Relaxed surfaces of Hf3N2 (Immm)

Miller indices refer to the conventional cell with roughly a = 3.2 Å, b = 9.6 Å, c = 4.5 Å. A slab's termination, or an adsorbate's site, needn't be the most stable one. Unless it was free, the lattice is the bulk crystal's, which may come from another functional.

A (011) slab (12 Hf and 8 N atoms), relaxed in r2SCAN:
20
Lattice="3.2224 0 0 1.6112 5.3613 0 0 0 29.7035" pbc="T T F"
Hf 3.222 3.733 7.604
N 1.611 2.312 8.032
Hf 3.222 0.898 8.709
N 3.222 4.746 9.44
Hf 1.611 3.346 10.151
Hf 1.611 0.282 11.495
N 1.611 4.232 12.174
Hf 3.222 2.79 12.905
N 1.611 1.312 13.486
Hf 1.611 5.273 14.112
Hf 1.611 2.046 15.591
N 3.222 0.646 16.217
Hf 3.222 4.53 16.798
N 1.611 3.087 17.529
Hf 3.222 1.676 18.209
Hf 1.611 3.973 19.552
N 3.222 2.573 20.263
Hf 1.611 1.06 20.994
N 1.611 5.007 21.671
Hf 3.222 3.586 22.099

A (001) slab (18 Hf and 12 N atoms), relaxed in r2SCAN:
30
Lattice="3.2224 0 0 0 9.7649 0 0 0 26.0737" pbc="T T F"
N 0 3.229 7.375
N 0 6.536 7.375
Hf 1.611 1.786 7.564
Hf 1.611 7.979 7.564
Hf 1.611 4.882 7.671
N 1.611 1.612 9.699
Hf 0 3.196 9.73
Hf 0 6.569 9.73
N 1.611 8.153 9.699
Hf 0 0 9.768
Hf 1.611 1.753 11.907
N 0 3.301 11.948
N 0 6.464 11.948
Hf 1.611 8.012 11.907
Hf 1.611 4.882 12.019
Hf 0 0 14.055
N 1.611 1.582 14.125
N 1.611 8.183 14.125
Hf 0 3.129 14.166
Hf 0 6.636 14.166
Hf 1.611 1.686 16.344
Hf 1.611 4.882 16.306
Hf 1.611 8.079 16.344
N 0 3.271 16.374
N 0 6.494 16.374
Hf 0 0 18.402
Hf 0 3.096 18.51
Hf 0 6.669 18.51
N 1.611 1.653 18.698
N 1.611 8.111 18.698

A (130) slab (18 Hf and 12 N atoms), relaxed in r2SCAN:
30
Lattice="4.4295 0 0 -2.2147 6.8704 0 0 0 26.5988" pbc="T T F"
N 2.215 2.215 7.473
N 2.215 6.773 7.468
Hf 0 2.115 7.595
Hf 2.215 0.035 7.71
Hf 2.215 4.484 7.691
N 2.215 4.546 9.847
Hf 2.215 6.803 9.805
Hf 2.215 2.25 9.896
Hf 0 4.586 9.904
N 0 6.838 9.885
Hf 2.215 4.499 12.05
Hf 0 6.869 12.148
N 2.215 2.259 12.151
Hf 0 2.354 12.221
N 0 4.606 12.188
Hf 2.215 2.249 14.378
N 0 2.344 14.448
N 0 6.867 14.411
Hf 0 0.105 14.549
Hf 0 4.605 14.451
Hf 2.215 0.017 16.695
Hf 0 2.353 16.702
N 0 4.635 16.714
N 0 0.057 16.752
Hf 2.215 4.671 16.793
Hf 0 0.12 18.908
Hf 0 4.568 18.889
Hf 2.215 2.489 19.003
N 0 2.389 19.126
N 2.215 4.7 19.131

A (150) slab (42 Hf and 28 N atoms), relaxed in r2SCAN:
70
Lattice="8.859 0 0 -2.2147 9.4201 0 0 0 26.6913" pbc="T T F"
Hf 6.647 5.716 7.701
N 6.646 7.768 8.002
N 2.222 7.917 8.04
Hf 0.081 7.865 8.22
Hf 4.361 7.867 8.233
N 2.204 0.578 8.512
N 6.665 0.574 8.545
Hf 4.434 0.529 8.623
Hf 0.007 0.418 8.681
Hf 2.181 2.677 9.29
Hf 6.683 2.669 9.274
N 2.214 4.902 9.63
N 6.644 4.966 9.662
Hf 0.038 5.006 9.785
Hf 4.391 4.991 9.77
Hf 2.217 7.101 10.14
N 0.03 7.182 10.278
N 4.406 7.182 10.281
Hf 6.647 7.233 10.3
Hf 0.101 9.398 10.873
Hf 4.336 9.411 10.892
N 2.215 2.187 11.381
N 6.645 2.223 11.418
Hf -0.001 2.265 11.457
Hf 4.432 2.285 11.479
Hf 6.647 4.428 11.832
Hf 2.213 4.372 11.863
N -0.004 4.462 11.979
N 4.432 4.472 11.974
Hf 0.095 6.659 12.495
Hf 4.336 6.669 12.497
N 0.01 8.857 13.043
N 4.421 8.894 13.073
Hf 6.645 8.908 13.137
Hf 2.216 8.945 13.193
Hf 2.213 1.628 13.498
N 0.008 1.679 13.618
N 4.42 1.716 13.648
Hf 6.643 1.665 13.555
Hf 0.093 3.904 14.194
Hf 4.335 3.914 14.196
N -0.002 6.101 14.718
N 4.434 6.111 14.712
Hf 2.217 6.201 14.828
Hf 6.641 6.145 14.86
Hf -0.002 8.288 15.212
Hf 4.431 8.308 15.234
N 6.643 8.349 15.273
N 2.215 8.385 15.311
Hf 0.093 1.161 15.799
Hf 4.329 1.174 15.818
Hf 6.641 3.339 16.391
N 0.024 3.39 16.411
N 4.4 3.39 16.414
Hf 2.212 3.471 16.552
Hf 0.039 5.582 16.921
Hf 4.391 5.567 16.906
N 6.644 5.607 17.03
N 2.216 5.671 17.061
Hf 2.248 7.896 17.402
Hf 6.606 7.904 17.417
Hf 6.638 0.734 18.01
N -0.02 0.579 18.146
Hf 2.21 0.623 18.068
N 4.44 0.575 18.179
Hf 0.069 2.706 18.458
Hf 4.349 2.707 18.472
N 2.208 2.656 18.651
N 6.642 2.805 18.689
Hf 6.641 4.857 18.99
